Relaxed structures: Im-3m Fe(110) on P31c Si3N4(10-10)

8 cells of Fe(110) on 1 of Si3N4(10-10), with [001] along [0001]; the film is strained by −1.7% and −4.1% in the plane and +3.2% along its normal. The learned potential PET-MAD placed the film on the substrate, for up to three pairs of terminations. DFT then relaxed up to 6 Å on each side of the interface, with the rest of the substrate held and the rest of the film rigid, and the same atoms of each slab alone.

The strained slab of Im-3m Fe(110) alone (Fe48), relaxed in r2SCAN+rVV10:
48
Lattice="5.6136 0 0 0 7.7442 0 0 0 24" pbc="T T F"
Fe 0.214 0.899 6.856
Fe 3.021 0.899 6.856
Fe 1.617 2.835 6.856
Fe 4.424 2.835 6.856
Fe 0.214 4.771 6.856
Fe 3.021 4.771 6.856
Fe 1.617 6.707 6.856
Fe 4.424 6.707 6.856
Fe 1.617 0.899 8.904
Fe 4.424 0.899 8.904
Fe 0.214 2.835 8.904
Fe 3.021 2.835 8.904
Fe 1.617 4.771 8.904
Fe 4.424 4.771 8.904
Fe 0.214 6.707 8.904
Fe 3.021 6.707 8.904
Fe 0.214 0.899 10.97
Fe 3.021 0.899 10.97
Fe 1.617 2.835 10.97
Fe 4.424 2.835 10.97
Fe 0.214 4.771 10.97
Fe 3.021 4.771 10.97
Fe 1.617 6.707 10.97
Fe 4.424 6.707 10.97
Fe 1.617 0.899 13.041
Fe 4.424 0.899 13.041
Fe 0.214 2.835 13.041
Fe 3.021 2.835 13.041
Fe 1.617 4.771 13.041
Fe 4.424 4.771 13.041
Fe 0.214 6.707 13.041
Fe 3.021 6.707 13.041
Fe 0.214 0.899 15.124
Fe 3.021 0.899 15.124
Fe 1.617 2.835 15.124
Fe 4.424 2.835 15.124
Fe 0.214 4.771 15.124
Fe 3.021 4.771 15.124
Fe 1.617 6.707 15.124
Fe 4.424 6.707 15.124
Fe 1.617 0.899 17.207
Fe 4.424 0.899 17.207
Fe 0.214 2.835 17.207
Fe 3.021 2.835 17.207
Fe 1.617 4.771 17.207
Fe 4.424 4.771 17.207
Fe 0.214 6.707 17.207
Fe 3.021 6.707 17.207

The interface (Fe48N48Si36), relaxed in r2SCAN+rVV10:
132
Lattice="5.6136 0 0 0 7.7442 0 0 0 44.8" pbc="T T F"
Si 5.57 0.753 6.838
N 1.598 1.053 6.98
N 2.188 3.832 7.115
N 4.275 1.631 7.31
N 0.08 6.882 7.33
Si 2.639 2.337 7.462
N 2.951 6.314 7.687
Si 1.681 7.311 7.941
Si 2.659 4.718 8.43
Si 4.455 6.425 8.449
Si 4.406 1.581 9.128
N 4.346 4.861 9.126
N 2.893 2.305 9.279
N 0.167 2.429 9.617
N 1.585 7.73 9.61
N 4.462 7.704 9.624
N 1.467 4.974 9.743
Si 1.6 1.611 10.141
Si 5.582 4.106 10.055
Si 1.617 6.413 10.694
Si 4.442 7.4 11.296
N 0.223 6.506 11.715
N 3.018 6.502 11.692
N 5.298 3.872 11.787
N 1.53 1.687 11.863
N 4.337 1.158 12.168
Si 5.612 2.301 12.438
Si 5.612 5.221 12.822
Si 2.806 1.349 12.988
Si 2.806 6.173 13.372
N 1.53 5.03 13.642
N 4.337 5.559 13.947
N 2.491 0 14.023
N 3.025 2.628 14.146
N 0.218 2.664 14.124
Si 1.64 3.558 14.559
Si 4.447 2.557 15.137
Si 2.806 0.222 15.709
Si 4.447 5.501 15.68
N 4.337 1.028 15.953
N 3.025 6.324 16.237
N 1.644 3.872 16.258
N 4.45 3.872 16.258
N 0.218 6.324 16.279
N 1.53 1.028 16.564
Si 5.612 0.222 16.808
Si 1.64 5.501 16.837
Si 1.64 2.557 17.38
Si 4.447 3.558 17.958
N 0.218 2.628 18.371
N 3.025 2.664 18.392
N 5.298 0 18.494
N 1.53 5.559 18.569
N 4.337 5.03 18.874
Si 5.612 6.173 19.145
Si 5.612 1.349 19.529
Si 2.806 5.221 19.695
Si 2.806 2.301 20.078
N 1.53 1.158 20.349
N 4.332 1.679 20.638
N 2.5 3.885 20.747
N 0.226 6.513 20.83
N 3.037 6.501 20.844
Si 1.645 7.413 21.255
Si 4.453 6.443 21.846
Si 4.448 1.664 22.367
Si 2.801 4.134 22.446
N 4.323 4.962 22.748
N 4.487 0.027 22.947
N 0.199 2.54 22.925
N 3.021 2.471 22.903
N 1.643 7.732 22.938
Si 1.602 1.651 23.394
N 1.55 4.918 23.391
Si 5.593 4.14 23.631
Si 1.636 6.471 24.181
Si 4.546 7.403 24.637
N 1.515 1.693 25.103
N 0.28 6.592 25.205
N 2.979 6.877 25.218
N 5.181 3.834 25.273
N 4.384 1.153 25.539
Si 0.059 2.304 25.847
Si 2.704 0.802 25.948
Fe 4.646 4.543 27.004
Fe 0.331 6.628 27.209
Fe 3.08 6.574 27.474
Fe 1.667 4.642 27.634
Fe 4.541 0.86 27.675
Fe 1.652 0.833 27.937
Fe 3.084 2.772 27.852
Fe 0.294 2.772 28.081
Fe 3.15 4.715 29.627
Fe 1.7 6.594 29.639
Fe 4.538 6.627 29.589
Fe 0.283 4.7 29.684
Fe 3.138 0.775 29.806
Fe 0.294 0.803 29.853
Fe 4.491 2.735 29.896
Fe 1.744 2.764 29.911
Fe 1.721 0.79 31.844
Fe 1.719 4.692 31.798
Fe 4.518 4.689 31.781
Fe 0.308 6.602 31.772
Fe 3.124 6.602 31.772
Fe 4.52 0.786 31.852
Fe 3.121 2.747 31.881
Fe 0.311 2.751 31.873
Fe 0.313 0.804 33.877
Fe 3.12 0.804 33.877
Fe 1.716 2.74 33.877
Fe 4.523 2.74 33.877
Fe 0.313 4.676 33.877
Fe 3.12 4.676 33.877
Fe 1.716 6.612 33.877
Fe 4.523 6.612 33.877
Fe 1.716 0.804 35.96
Fe 4.523 0.804 35.96
Fe 0.313 2.74 35.96
Fe 3.12 2.74 35.96
Fe 1.716 4.676 35.96
Fe 4.523 4.676 35.96
Fe 0.313 6.612 35.96
Fe 3.12 6.612 35.96
Fe 0.313 0.804 38.043
Fe 3.12 0.804 38.043
Fe 1.716 2.74 38.043
Fe 4.523 2.74 38.043
Fe 0.313 4.676 38.043
Fe 3.12 4.676 38.043
Fe 1.716 6.612 38.043
Fe 4.523 6.612 38.043
